Relaxed point defects in TlNa2VO4 (I-42m)

Each is one defect in a periodic cell, named by the atoms that it adds and removes. Nearby atoms may have rearranged, and its site needn't be the most stable one. Unless it was free, the lattice is the bulk crystal's, which may come from another functional.

One O vacancy (Na16O31Tl8V8, charge +2), loosely relaxed in r2SCAN:
63
Lattice="5.7661 5.7661 -7.4029 5.7661 5.7661 7.4029 5.7661 -5.7661 -7.4029" pbc="T T T"
V 11.477 -0.054 -11.371
Tl 14.337 2.816 -10.922
Tl 8.576 -2.945 -10.834
O 10.67 1.088 -10.462
Na 8.771 0.114 -9.247
Na 11.438 2.909 -9.199
O 15.32 3.795 -8.753
O 7.584 -3.939 -8.507
O 9.583 -1.936 -8.532
O 13.335 1.809 -8.469
O 7.695 1.941 -8.315
O 9.683 3.956 -8.088
V 8.64 2.886 -7.232
O 13.445 3.905 -6.616
O 7.621 -1.95 -6.492
O 9.611 1.841 -6.239
O 7.631 3.847 -6.188
Na 5.562 -2.433 -5.85
Na 9.103 5.56 -5.86
Na 5.685 2.775 -5.57
Na 11.631 2.93 -5.606
Na 14.307 5.696 -5.567
Na 8.557 -0.125 -5.532
O 12.41 0.882 -4.79
O 6.753 0.971 -4.657
O 12.495 6.759 -4.66
O 4.619 4.619 -4.585
O 10.439 -1.086 -4.521
O 4.628 -0.921 -4.498
O 10.608 4.629 -4.498
Tl 8.672 2.788 -3.851
V 5.753 0.039 -3.612
V 11.494 -0.032 -3.644
V 11.57 5.753 -3.614
O 6.834 4.911 -3.032
O 6.742 -0.994 -2.63
O 10.59 1.001 -2.588
O 4.865 1.096 -2.571
O 12.631 4.858 -2.582
O 10.545 6.739 -2.62
Na 3.012 -0.086 -1.911
Na 8.629 0.067 -1.898
Na 11.435 3.017 -1.912
Na 11.593 8.636 -1.897
Na 5.869 3.013 -1.838
Na 8.672 5.677 -1.796
O 7.7 1.936 -0.914
O 9.712 3.925 -0.689
Tl 11.616 0.09 -0.328
Tl 5.923 0.077 -0.163
Tl 11.604 5.922 -0.162
V 8.627 8.627 -0.19
V 2.838 2.839 -0.093
V 8.644 2.882 0.168
Tl 5.759 5.76 0.321
O 9.676 7.665 0.77
O 3.83 1.846 0.888
O 9.605 1.875 1.212
O 7.599 3.855 1.162
Na 8.694 5.87 1.803
Na 5.632 2.798 1.876
Tl 8.545 2.918 3.548
O 6.759 4.833 4.821

One O vacancy (Na16O31Tl8V8, charge +1, atomic moments summing to 0.7 μB), loosely relaxed in r2SCAN:
63
Lattice="5.7661 5.7661 -7.4029 5.7661 5.7661 7.4029 5.7661 -5.7661 -7.4029" pbc="T T T"
O 10.381 -1.145 -11.968
V 11.414 -0.107 -11.1
Tl 8.613 -2.914 -10.896
Tl 14.381 2.856 -10.931
O 10.587 1.132 -10.271
Na 8.745 0.087 -9.228
Na 11.465 2.931 -9.204
O 15.347 3.822 -8.68
O 7.589 -3.938 -8.468
O 9.582 -1.943 -8.508
O 13.364 1.839 -8.462
O 7.708 1.94 -8.378
O 9.692 3.974 -8.149
V 8.664 2.881 -7.297
Tl 11.542 0.014 -7.174
O 13.435 3.905 -6.577
O 7.616 -1.944 -6.468
O 9.641 1.83 -6.321
O 7.645 3.809 -6.251
Na 5.626 -2.637 -5.712
Na 8.897 5.626 -5.717
Na 5.687 2.846 -5.557
Na 11.597 2.934 -5.599
Na 14.37 5.697 -5.556
Na 8.578 -0.094 -5.546
O 12.429 0.903 -4.823
O 6.74 0.978 -4.693
O 12.5 6.749 -4.694
O 10.45 -1.074 -4.582
O 4.668 -0.96 -4.538
O 10.568 4.671 -4.534
Tl 8.624 2.828 -3.834
V 11.503 -0.024 -3.697
V 5.759 0.032 -3.642
V 11.563 5.76 -3.641
O 6.891 4.837 -2.869
O 6.765 -0.974 -2.654
O 10.582 1.002 -2.653
O 4.845 1.077 -2.611
O 12.612 4.839 -2.62
O 10.565 6.764 -2.641
Na 2.975 -0.063 -1.913
Na 8.64 0.074 -1.884
Na 11.465 2.978 -1.911
Na 11.6 8.648 -1.884
Na 5.848 2.989 -1.828
Na 8.692 5.712 -1.805
O 7.699 1.948 -0.975
O 9.73 3.934 -0.754
Tl 11.558 0.035 -0.313
Tl 5.872 0.076 -0.12
V 2.838 2.836 -0.067
Tl 11.6 5.877 -0.12
V 8.639 8.639 -0.148
V 8.642 2.905 0.103
O 9.676 7.66 0.812
O 3.835 1.838 0.914
O 9.572 1.885 1.148
O 7.594 3.882 1.082
Na 8.695 5.837 1.806
Na 5.665 2.822 1.857
Tl 8.585 2.866 3.567
O 6.764 4.821 4.747

One Na vacancy (Na15O32Tl8V8, charge -1), relaxed in r2SCAN:
63
Lattice="5.7661 5.7661 -7.4029 5.7661 5.7661 7.4029 5.7661 -5.7661 -7.4029" pbc="T T T"
O 10.583 0.977 -10.095
Na 11.529 2.884 -9.252
Na 8.601 0.076 -9.245
O 9.672 -1.845 -8.479
O 7.68 -3.82 -8.442
O 9.661 3.924 -8.383
O 7.628 1.917 -8.323
V 8.692 -2.829 -7.453
Tl 11.511 0.01 -7.441
V 8.664 2.915 -7.39
Tl 5.817 -5.501 -7.1
Tl 5.713 -0.259 -7.106
O 7.758 -1.801 -6.429
O 9.689 1.896 -6.437
O 7.702 3.914 -6.358
O 13.384 3.868 -6.423
Na 5.765 2.884 -5.688
Na 11.532 2.888 -5.562
Na 8.759 5.768 -5.57
Na 8.649 0.111 -5.541
Na 14.414 5.662 -5.54
O 10.513 -0.941 -4.77
O 12.562 6.72 -4.754
O 4.679 -0.897 -4.682
O 6.707 1.025 -4.684
O 12.524 1.051 -4.685
O 10.547 4.73 -4.686
O 4.83 4.757 -4.699
O 6.854 6.68 -4.686
Tl 3.129 -2.929 -3.993
Tl 8.394 -2.825 -3.996
V 5.715 0.037 -3.667
V 11.508 0.02 -3.734
Tl 2.873 2.869 -3.658
Tl 8.651 2.908 -3.67
V 5.821 5.738 -3.674
V 11.563 5.753 -3.728
O 10.562 6.785 -2.793
O 6.717 -0.981 -2.693
O 10.501 1.018 -2.74
O 12.57 4.746 -2.741
O 4.743 1.015 -2.629
O 6.792 4.749 -2.645
Na 2.809 -0.042 -1.871
Na 5.767 2.886 -1.855
Na 11.53 2.885 -1.861
Na 8.718 5.815 -1.868
Na 11.53 8.652 -1.855
Na 8.698 -0.062 -1.842
O 7.632 1.862 -1.074
O 9.627 3.834 -1.023
O 7.634 7.623 -0.984
O 9.667 9.631 -0.92
Tl 5.784 -0.001 -0.049
V 8.615 2.836 -0.04
V 8.636 8.624 0.011
O 9.549 1.802 0.976
O 3.912 1.931 0.954
O 7.629 3.832 0.974
O 9.604 7.616 1.028
Na 8.542 5.772 1.83
Na 5.765 2.884 1.964
O 6.742 4.746 4.597

One Na vacancy (Na15O32Tl8V8, charge -2, atomic moments summing to 0.9 μB), relaxed in r2SCAN:
63
Lattice="5.7661 5.7661 -7.4029 5.7661 5.7661 7.4029 5.7661 -5.7661 -7.4029" pbc="T T T"
O 10.579 0.975 -10.082
Na 11.53 2.884 -9.253
Na 8.603 0.079 -9.246
O 9.679 -1.832 -8.489
O 7.672 -3.824 -8.449
O 9.658 3.928 -8.383
O 7.624 1.92 -8.326
V 8.696 -2.828 -7.455
V 8.664 2.915 -7.392
Tl 5.816 -5.452 -7.074
Tl 5.713 -0.31 -7.077
O 7.758 -1.789 -6.422
O 9.693 1.895 -6.443
O 7.706 3.908 -6.355
O 13.38 3.869 -6.43
Na 5.765 2.884 -5.69
Na 11.532 2.888 -5.566
Na 8.764 5.768 -5.572
Na 8.651 0.115 -5.537
Na 14.411 5.658 -5.537
O 10.514 -0.939 -4.774
O 12.56 6.72 -4.757
O 4.67 -0.884 -4.686
O 6.717 1.037 -4.69
O 12.525 1.059 -4.681
O 4.82 4.743 -4.705
O 10.544 4.723 -4.683
O 6.861 6.667 -4.69
Tl 3.185 -2.93 -4.023
Tl 8.338 -2.825 -4.027
V 11.508 0.02 -3.735
V 5.716 0.052 -3.66
V 5.818 5.723 -3.667
V 11.562 5.752 -3.729
Tl 2.891 2.869 -3.636
Tl 8.633 2.909 -3.646
O 10.563 6.79 -2.797
O 6.721 -0.977 -2.681
O 10.495 1.016 -2.743
O 12.576 4.747 -2.744
O 4.731 1.024 -2.608
O 6.805 4.74 -2.624
Na 2.799 -0.038 -1.874
Na 11.531 2.884 -1.862
Na 8.728 5.81 -1.872
Na 11.53 8.652 -1.862
Na 8.697 -0.066 -1.842
Na 5.767 2.886 -1.847
O 7.626 1.846 -1.084
O 9.635 3.837 -1.03
O 7.639 7.619 -0.985
O 9.671 9.627 -0.922
Tl 5.781 0.032 -0.069
Tl 5.746 5.743 -0.059
V 8.61 2.835 -0.044
V 8.637 8.624 0.01
O 9.548 1.791 0.984
O 3.923 1.925 0.958
O 7.618 3.839 0.976
O 9.6 7.62 1.032
Na 8.535 5.774 1.829
Na 5.766 2.884 1.967
O 6.741 4.74 4.593

One V vacancy (Na16O32Tl8V7, charge -5), relaxed in r2SCAN:
63
Lattice="5.7661 5.7661 -7.4029 5.7661 5.7661 7.4029 5.7661 -5.7661 -7.4029" pbc="T T T"
Tl 8.82 -2.701 -11.195
Tl 8.82 2.699 -11.013
O 10.152 1.378 -9.823
Na 8.531 0.079 -9.1
Na 11.442 3.007 -9.105
O 9.59 -1.94 -8.673
O 13.458 1.941 -8.671
Tl 11.527 0.006 -8.438
O 7.672 -3.857 -8.288
O 15.382 3.862 -8.29
O 7.401 2.03 -8.243
O 9.499 4.135 -8.233
V 14.332 2.809 -7.468
Tl 5.773 -0.004 -7.395
V 8.567 2.961 -7.34
O 7.796 -1.635 -6.569
O 13.17 3.739 -6.56
O 9.618 1.912 -6.517
Tl 5.764 5.76 -6.361
O 7.694 3.828 -6.136
Na 5.842 -2.77 -5.709
Na 5.678 2.762 -5.702
Na 14.301 5.683 -5.699
Na 8.774 5.84 -5.724
Na 8.773 0.114 -5.48
Na 11.415 2.763 -5.48
O 4.393 4.389 -4.969
O 7.149 7.138 -5.01
O 4.789 -0.983 -4.724
O 6.749 0.984 -4.72
O 10.547 4.786 -4.718
O 12.516 6.75 -4.721
Tl 8.467 8.457 -3.797
V 5.767 0.001 -3.704
V 11.532 0.002 -3.704
V 11.532 5.769 -3.704
Tl 8.466 3.084 -3.605
O 6.746 -0.984 -2.686
O 4.785 0.985 -2.69
O 10.531 1.007 -2.737
O 12.518 4.786 -2.692
O 10.547 6.751 -2.688
O 7.147 4.405 -2.394
Na 8.77 -0.109 -1.931
Na 2.765 0.118 -1.922
Na 11.647 2.766 -1.927
Na 11.414 8.773 -1.921
Na 5.844 2.772 -1.708
Na 8.775 5.698 -1.679
O 7.794 1.641 -0.846
O 9.902 3.74 -0.835
V 2.958 2.958 -0.063
Tl 5.775 0.008 -0.005
V 8.727 2.808 0.056
O 4.133 2.025 0.828
O 9.5 7.401 0.826
O 7.679 3.859 0.88
O 9.589 1.933 1.262
Na 5.882 3.004 1.913
Na 8.532 5.651 1.919
O 4.769 4.764 2.726
O 6.762 6.758 2.714
O 6.76 4.778 4.687

One Tl vacancy (Na16O32Tl7V8, charge -1), loosely relaxed in r2SCAN:
63
Lattice="5.7661 5.7661 -7.4029 5.7661 5.7661 7.4029 5.7661 -5.7661 -7.4029" pbc="T T T"
O 10.513 -1.016 -11.908
O 12.555 1.025 -11.904
Tl 8.644 -2.88 -10.965
V 11.531 0.005 -10.958
Tl 14.408 2.878 -10.961
O 10.532 1.002 -9.963
Na 8.602 0.043 -9.264
Na 11.487 2.934 -9.262
O 7.693 -3.836 -8.551
O 9.658 -1.869 -8.492
O 13.414 1.885 -8.51
O 15.374 3.848 -8.542
O 7.626 1.887 -8.298
O 9.643 3.904 -8.293
Tl 11.528 0.002 -7.409
V 8.651 2.877 -7.319
O 7.636 -1.897 -6.514
O 13.421 3.898 -6.519
O 9.648 1.877 -6.317
O 7.685 3.841 -6.276
Na 5.829 -2.99 -5.612
Na 8.603 -0.047 -5.551
Na 11.57 2.929 -5.555
Na 5.693 2.989 -5.608
Na 14.514 5.699 -5.599
Na 8.542 5.833 -5.611
O 12.535 1.008 -4.847
O 4.806 -1.038 -4.708
O 6.719 1.039 -4.712
O 10.488 4.812 -4.701
O 12.563 6.728 -4.704
V 11.535 0.006 -3.856
Tl 8.647 2.882 -3.859
V 5.766 -0.001 -3.711
V 11.531 5.766 -3.704
O 10.508 1.025 -2.911
O 6.808 -0.961 -2.718
O 4.734 0.955 -2.708
O 12.493 4.725 -2.714
O 10.58 6.8 -2.695
O 6.755 4.775 -2.55
Na 5.805 2.839 -1.863
Na 8.693 5.721 -1.858
Na 2.789 -0.063 -1.816
Na 8.747 0.07 -1.813
Na 11.464 2.787 -1.814
Na 11.596 8.755 -1.809
O 7.643 1.858 -0.886
O 9.665 3.875 -0.894
V 2.892 2.887 -0.098
V 8.646 8.645 -0.099
Tl 5.767 0.003 -0.001
Tl 11.53 5.771 -0.002
V 8.638 2.887 0.084
O 3.888 1.853 0.867
O 9.673 7.645 0.869
O 9.599 1.924 1.132
O 7.638 3.893 1.077
Na 5.721 2.843 1.848
Na 8.689 5.808 1.848
O 4.78 4.78 2.538
Tl 8.646 2.884 3.554
O 6.785 4.75 4.497

One interstitial O atom (Na16O33Tl8V8, charge -2), loosely relaxed in r2SCAN:
65
Lattice="5.7661 5.7661 -7.4029 5.7661 5.7661 7.4029 5.7661 -5.7661 -7.4029" pbc="T T T"
O 10.652 -0.871 -12.218
O 10.651 0.871 -10.019
Na 8.632 0.041 -9.36
Na 11.476 2.825 -9.273
O 7.673 -3.793 -8.457
O 13.434 1.91 -8.484
O 15.402 3.964 -8.503
O 9.696 -1.776 -8.308
O 7.705 1.896 -8.34
O 9.717 3.866 -8.229
V 14.436 2.916 -7.499
V 8.673 2.85 -7.31
Tl 5.771 -0.092 -7.151
Tl 11.386 0.059 -7.217
O 13.461 3.871 -6.477
O 7.725 -1.924 -6.364
O 9.641 1.806 -6.303
O 7.663 3.854 -6.332
Na 5.882 -3.092 -5.729
Na 11.576 2.978 -5.564
Na 5.712 2.934 -5.535
Na 8.701 5.748 -5.526
Na 8.471 0.003 -5.445
Na 14.39 5.721 -5.446
O 5.089 -1.207 -5.04
O 12.436 6.617 -4.798
O 10.446 -0.985 -4.736
O 6.518 1.013 -4.703
O 12.383 0.996 -4.733
O 6.91 6.837 -4.592
O 10.422 4.62 -4.514
Tl 3.114 -2.389 -3.9
Tl 8.549 -2.83 -3.672
O 3.528 0.008 -3.688
V 5.479 0.005 -3.702
V 11.432 -0.002 -3.702
Tl 8.543 2.82 -3.73
V 5.874 5.765 -3.713
V 11.447 5.762 -3.697
Tl 3.118 2.398 -3.488
O 10.423 6.905 -2.879
O 6.909 4.69 -2.836
O 6.508 -1.018 -2.708
O 10.454 0.984 -2.668
O 12.438 4.903 -2.6
O 5.119 1.229 -2.375
Na 8.469 -0.004 -1.971
Na 11.52 2.947 -1.958
Na 8.694 5.774 -1.883
Na 11.575 8.554 -1.83
Na 2.769 -0.101 -1.649
Na 5.894 3.111 -1.65
O 7.739 1.928 -1.043
O 9.688 3.927 -0.923
Tl 5.767 0.094 -0.261
Tl 11.377 -0.06 -0.148
V 2.937 2.905 -0.005
V 8.708 2.861 0.014
O 9.712 7.67 0.829
O 3.915 1.843 0.939
O 9.697 1.77 0.912
O 7.669 3.788 1.059
Na 8.563 5.857 1.663
Na 5.757 2.81 1.974
O 6.62 4.76 4.721

One interstitial O atom (Na16O33Tl8V8, charge -1, atomic moments summing to 0.9 μB), loosely relaxed in r2SCAN:
65
Lattice="5.7661 5.7661 -7.4029 5.7661 5.7661 7.4029 5.7661 -5.7661 -7.4029" pbc="T T T"
O 10.625 -0.895 -12.215
Tl 14.36 2.868 -11.036
O 10.614 0.892 -10.045
Na 8.607 0.045 -9.341
Na 11.474 2.834 -9.236
O 13.477 1.958 -8.55
O 7.724 -3.796 -8.537
O 15.447 3.984 -8.443
O 9.701 -1.765 -8.335
O 7.661 1.891 -8.318
O 9.675 3.866 -8.26
V 14.441 2.927 -7.494
V 8.684 -2.844 -7.447
Tl 5.734 -0.062 -7.311
V 8.667 2.841 -7.311
Tl 11.373 0.038 -7.247
O 7.65 -1.901 -6.452
O 13.429 3.871 -6.488
O 9.661 1.789 -6.342
O 7.693 3.818 -6.273
Na 5.849 -3.014 -5.629
Na 5.717 2.915 -5.569
Na 11.562 2.961 -5.553
Na 8.663 5.776 -5.566
Na 8.472 -0.017 -5.453
Na 14.368 5.718 -5.465
O 4.982 -1.071 -5.062
O 10.496 -0.921 -4.794
O 12.464 1.056 -4.658
O 12.458 6.708 -4.734
O 6.59 1.065 -4.593
O 10.447 4.706 -4.617
O 6.879 6.835 -4.601
Tl 2.99 -2.612 -3.839
O 3.667 -0.117 -3.784
Tl 8.592 2.883 -3.756
V 11.483 0.001 -3.707
V 5.843 5.763 -3.718
V 11.466 5.765 -3.699
V 5.558 0.055 -3.634
Tl 3.05 2.538 -3.556
O 6.569 -1.049 -2.768
O 6.872 4.693 -2.828
O 10.452 6.83 -2.777
O 12.464 4.816 -2.674
O 10.508 0.934 -2.629
O 5.023 1.147 -2.313
Na 8.51 0.006 -1.946
Na 11.511 2.904 -1.916
Na 8.651 5.751 -1.86
Na 11.561 8.582 -1.837
Na 2.821 -0.087 -1.723
Na 5.883 3.055 -1.696
O 7.702 1.888 -0.968
O 9.663 3.907 -0.914
Tl 11.407 -0.032 -0.082
Tl 5.748 0.091 -0.103
V 8.698 2.842 0.047
O 3.886 1.882 0.937
O 9.677 7.66 0.858
O 9.714 1.777 0.953
O 7.69 3.77 1.112
Na 8.535 5.839 1.635
Na 5.73 2.859 1.944
O 6.696 4.702 4.637

One interstitial Na atom (Na17O32Tl8V8, charge +1), relaxed in r2SCAN:
65
Lattice="5.7661 5.7661 -7.4029 5.7661 5.7661 7.4029 5.7661 -5.7661 -7.4029" pbc="T T T"
O 10.466 -1.055 -12.042
O 12.438 0.968 -12.022
V 11.439 -0.033 -11.045
Tl 8.641 2.623 -10.98
O 10.41 0.961 -10.058
Na 11.626 2.795 -9.267
Na 8.57 -0.064 -9.103
O 7.7 1.98 -8.543
O 15.261 3.879 -8.526
O 9.82 3.818 -8.375
O 7.449 -3.841 -8.231
Tl 11.392 -0.127 -7.528
V 8.683 2.912 -7.454
Tl 5.795 0.049 -7.382
Tl 11.658 5.634 -7.213
O 7.686 4.052 -6.608
O 9.526 1.878 -6.369
O 13.498 3.789 -6.296
O 7.795 -1.929 -6.195
Na 14.499 5.778 -5.664
Na 5.881 2.976 -5.575
Na 5.742 -2.83 -5.526
Na 11.517 2.719 -5.538
Na 8.67 0.024 -5.417
Na 8.623 5.737 -5.362
O 4.763 -0.768 -4.909
O 10.669 4.798 -4.836
O 12.655 6.763 -4.71
O 6.81 1.164 -4.492
Tl 14.412 3.021 -3.756
V 11.633 5.737 -3.753
Tl 8.639 -2.878 -3.735
Na 2.897 -0.134 -3.706
V 5.778 0.001 -3.731
Tl 8.617 2.894 -3.609
O 6.782 -1.159 -2.938
O 10.511 1.13 -2.865
O 12.614 4.689 -2.789
O 10.639 6.707 -2.742
O 4.708 0.767 -2.608
O 6.649 4.763 -2.601
Na 8.607 -0.004 -1.985
Na 8.646 5.809 -2.036
Na 11.486 8.705 -1.862
Na 5.714 2.727 -1.837
Na 11.458 2.967 -1.828
O 7.806 1.957 -1.206
Na 2.993 0.052 -1.051
O 3.812 3.79 -1
O 9.635 4.103 -0.856
O 7.657 7.489 -0.815
Tl 11.476 0.056 -0.048
V 8.632 2.935 -0.042
V 8.686 8.622 -0.003
V 2.844 2.834 0.066
O 3.871 1.689 0.87
O 7.481 3.81 0.887
O 9.856 7.693 0.862
O 9.625 1.956 0.971
Na 8.53 5.815 1.052
Na 5.708 2.813 1.864
O 6.837 6.555 2.622
O 4.754 4.635 2.897
V 5.766 5.759 3.727
O 6.786 4.945 4.869

One interstitial Tl atom (Na16O32Tl9V8, charge +1), loosely relaxed in r2SCAN:
65
Lattice="5.7661 5.7661 -7.4029 5.7661 5.7661 7.4029 5.7661 -5.7661 -7.4029" pbc="T T T"
Tl 8.646 2.436 -11.075
O 10.431 0.876 -9.975
Na 11.647 2.836 -9.314
Na 8.419 -0.073 -9.173
O 9.711 3.775 -8.633
O 9.552 -1.927 -8.5
O 7.609 1.944 -8.542
O 15.368 3.861 -8.429
O 7.501 -3.86 -8.318
Tl 11.17 -0.059 -7.607
V 8.656 2.925 -7.582
V 8.618 -2.906 -7.417
Tl 5.688 -0.033 -7.236
Tl 11.814 5.714 -7.234
O 7.723 4.101 -6.693
O 9.576 1.901 -6.541
O 7.77 -1.914 -6.304
O 13.515 3.822 -6.285
Na 5.863 -2.964 -5.551
Na 8.608 0.087 -5.568
Na 11.492 2.796 -5.641
Na 5.912 2.928 -5.604
Na 14.599 5.719 -5.638
Na 8.632 5.797 -5.381
O 10.598 4.759 -4.909
O 5.209 -0.897 -4.796
O 12.354 0.857 -4.823
O 12.616 6.666 -4.841
O 10.306 -1.057 -4.604
O 4.788 4.661 -4.615
O 6.735 6.713 -4.506
O 6.996 1.23 -4.433
V 11.567 5.695 -3.844
Tl 8.648 -2.803 -3.698
V 11.298 0.043 -3.726
Tl 14.392 2.986 -3.726
V 6.058 0.027 -3.611
Tl 8.646 2.967 -3.6
V 5.718 5.683 -3.584
O 10.351 1.201 -2.855
O 10.563 6.718 -2.898
O 12.504 4.649 -2.837
O 7.037 -1.052 -2.698
O 4.925 0.797 -2.558
O 6.683 4.731 -2.529
Na 8.649 5.826 -2.056
Na 11.454 8.604 -1.903
Na 8.726 0.073 -1.757
Na 5.751 2.775 -1.783
Na 11.412 2.951 -1.78
Na 3.241 0.131 -0.955
O 7.73 1.957 -0.944
O 7.655 7.545 -0.823
O 9.576 4.137 -0.736
V 8.701 8.626 0.039
V 8.642 2.948 0.141
O 3.905 1.744 0.796
Na 8.136 5.937 0.873
O 9.77 7.631 0.963
O 9.686 1.945 1.074
O 7.587 3.786 1.198
Na 5.662 2.85 1.908
Tl 8.695 5.478 3.61
O 6.467 4.91 4.82
Tl 5.815 5.722 7.269

One interstitial Tl atom (Na16O32Tl9V8, charge +2, atomic moments summing to 0.9 μB), loosely relaxed in r2SCAN:
65
Lattice="5.7661 5.7661 -7.4029 5.7661 5.7661 7.4029 5.7661 -5.7661 -7.4029" pbc="T T T"
Tl 8.652 2.132 -11.096
O 10.36 0.876 -10.031
Na 11.613 2.808 -9.281
Na 8.437 -0.153 -9.031
O 7.708 1.997 -8.758
O 9.735 3.912 -8.584
O 15.311 3.957 -8.459
O 7.417 -3.75 -8.133
V 8.669 2.946 -7.65
Tl 11.228 -0.134 -7.584
V 8.641 -2.875 -7.293
Tl 5.725 0.023 -7.32
Tl 11.692 5.647 -7.266
O 7.658 4.009 -6.72
O 9.586 1.888 -6.644
O 13.438 3.761 -6.332
O 7.89 -1.833 -6.155
Na 14.56 5.65 -5.818
Na 5.903 -2.934 -5.618
Na 11.465 2.734 -5.567
Na 5.909 2.916 -5.595
Na 8.716 0.164 -5.419
Na 8.619 5.727 -5.423
O 5.133 -0.853 -4.95
O 10.637 4.774 -4.884
O 12.706 6.685 -4.785
O 4.779 4.7 -4.703
O 6.732 6.715 -4.522
O 6.947 1.248 -4.362
Tl 14.398 2.899 -3.774
V 11.598 5.704 -3.806
Tl 8.648 -2.799 -3.691
V 5.92 0.039 -3.684
V 11.46 0.067 -3.624
V 5.692 5.682 -3.636
Tl 8.618 3.01 -3.522
O 10.418 1.216 -2.879
O 10.6 6.73 -2.867
O 12.515 4.67 -2.793
O 6.849 -1.032 -2.724
O 4.662 0.782 -2.729
O 6.635 4.705 -2.582
Na 8.645 5.815 -2.077
Na 8.646 0.109 -1.871
Na 11.445 8.667 -1.872
Na 5.704 2.704 -1.827
Na 11.425 2.973 -1.776
Na 3.044 0.227 -1.085
O 7.75 2.017 -0.954
O 3.846 3.807 -0.997
O 7.697 7.54 -0.907
O 9.629 4.127 -0.721
V 8.688 8.65 -0.023
V 8.641 2.992 0.16
O 3.891 1.715 0.876
Na 8.202 6.033 0.909
O 9.807 7.69 0.885
O 9.612 1.99 1.193
O 7.573 3.891 1.159
Na 5.696 2.825 1.896
O 6.846 6.633 2.734
O 4.752 4.721 2.878
Tl 8.697 4.958 3.57
O 6.606 4.988 4.994
Tl 5.759 5.751 7.379

O in place of one Na atom (Na15O33Tl8V8, charge +1), loosely relaxed in r2SCAN:
64
Lattice="5.7661 5.7661 -7.4029 5.7661 5.7661 7.4029 5.7661 -5.7661 -7.4029" pbc="T T T"
O 11.897 1.192 -12.545
O 10.357 -1.12 -11.824
V 11.367 0.043 -11.129
Tl 8.673 2.972 -10.943
O 10.548 0.924 -9.95
Na 11.565 2.958 -9.269
Na 8.536 -0.054 -9.116
O 9.625 3.871 -8.435
O 7.657 1.906 -8.297
V 14.379 2.873 -7.536
V 8.688 2.902 -7.358
Tl 11.485 0.105 -7.3
Tl 5.777 -0.145 -7.044
O 7.824 -1.694 -6.643
O 13.431 3.964 -6.601
O 9.739 1.901 -6.389
O 7.74 3.901 -6.299
Na 5.736 2.947 -5.6
Na 8.669 0.042 -5.496
Na 11.677 2.95 -5.543
Na 8.604 5.9 -5.529
O 5.214 -3.522 -5.443
Na 14.31 5.615 -5.403
O 12.361 0.899 -4.833
O 6.739 1.045 -4.76
O 10.489 4.769 -4.803
O 12.477 6.772 -4.815
O 10.401 -1.085 -4.516
O 4.587 -0.785 -4.523
Tl 8.752 2.941 -3.963
V 11.525 5.75 -3.806
Tl 8.569 -2.821 -3.732
V 5.788 0.087 -3.661
Tl 2.918 2.786 -3.507
O 6.992 5.053 -3.123
O 12.587 4.71 -2.909
O 6.827 -0.985 -2.79
O 10.547 6.72 -2.787
O 10.62 0.987 -2.608
O 4.981 1.12 -2.541
Na 3.033 0.033 -1.931
Na 8.642 0.031 -1.851
Na 6.01 3.013 -1.878
Na 11.522 8.529 -1.854
Na 11.564 2.963 -1.81
Na 8.758 5.785 -1.792
O 9.531 9.516 -1.311
O 3.935 3.751 -1.246
O 1.878 1.833 -1.003
O 7.534 7.526 -0.918
O 9.677 3.859 -0.826
O 7.766 1.876 -0.738
V 2.94 2.894 -0.109
Tl 5.72 0.05 0.048
V 8.757 2.879 0.19
O 9.676 7.744 0.878
O 3.894 1.946 0.97
O 9.84 1.664 1.188
O 7.786 3.858 1.17
Na 8.606 5.938 1.829
Na 5.748 2.922 1.886
V 5.733 5.723 3.723
O 6.833 4.764 4.668
Tl 5.905 5.677 7.04

O in place of one Na atom (Na15O33Tl8V8, charge -1), loosely relaxed in r2SCAN:
64
Lattice="5.7661 5.7661 -7.4029 5.7661 5.7661 7.4029 5.7661 -5.7661 -7.4029" pbc="T T T"
Tl 11.666 0.17 -14.542
O 10.556 1.05 -10.127
Na 8.611 0.08 -9.198
Na 11.569 2.918 -9.206
O 7.725 -3.766 -8.447
O 9.71 -1.789 -8.385
O 7.652 1.932 -8.335
O 9.7 3.926 -8.349
Tl 11.536 0.019 -7.483
V 8.71 -2.799 -7.403
V 8.679 2.916 -7.376
Tl 5.745 -0.279 -7.027
O 13.35 3.85 -6.46
O 7.772 -1.778 -6.381
O 9.684 1.892 -6.411
O 7.699 3.92 -6.369
Na 5.766 2.88 -5.679
Na 8.775 5.761 -5.555
Na 8.712 0.1 -5.455
Na 11.531 2.857 -5.517
Na 14.361 5.477 -5.283
O 6.706 1.001 -4.702
O 4.9 4.771 -4.686
O 10.602 4.764 -4.73
O 12.573 6.767 -4.744
O 4.7 -0.929 -4.636
O 6.928 6.7 -4.629
Tl 3.152 -2.919 -3.861
Tl 8.449 -2.825 -3.918
V 11.54 0.044 -3.661
V 5.841 5.791 -3.657
V 11.579 5.781 -3.734
V 5.73 0.039 -3.643
Tl 2.87 2.77 -3.616
Tl 8.614 2.905 -3.62
O 12.603 4.776 -2.762
O 10.559 6.802 -2.806
O 4.726 1.037 -2.653
O 10.48 1.055 -2.737
O 6.741 -0.936 -2.642
O 6.761 4.833 -2.562
Na 5.69 2.946 -1.936
Na 8.74 5.832 -1.896
Na 11.55 8.645 -1.862
Na 2.856 -0.028 -1.796
Na 11.562 2.913 -1.843
Na 8.727 -0.014 -1.677
O 7.589 2.033 -1.298
O 9.612 3.841 -1.13
O 7.674 7.619 -1.016
O 9.703 9.601 -0.897
V 8.606 2.854 -0.151
Tl 5.858 0.038 0.024
V 8.647 8.609 0.016
O 9.109 1.161 0.514
O 7.628 3.819 0.864
O 3.911 1.938 0.994
O 9.998 2.219 1.103
O 9.587 7.607 1.067
Na 8.56 5.728 1.833
Na 5.789 2.903 1.934
O 4.84 4.826 2.679
O 6.837 6.83 2.82
O 6.734 4.809 4.746
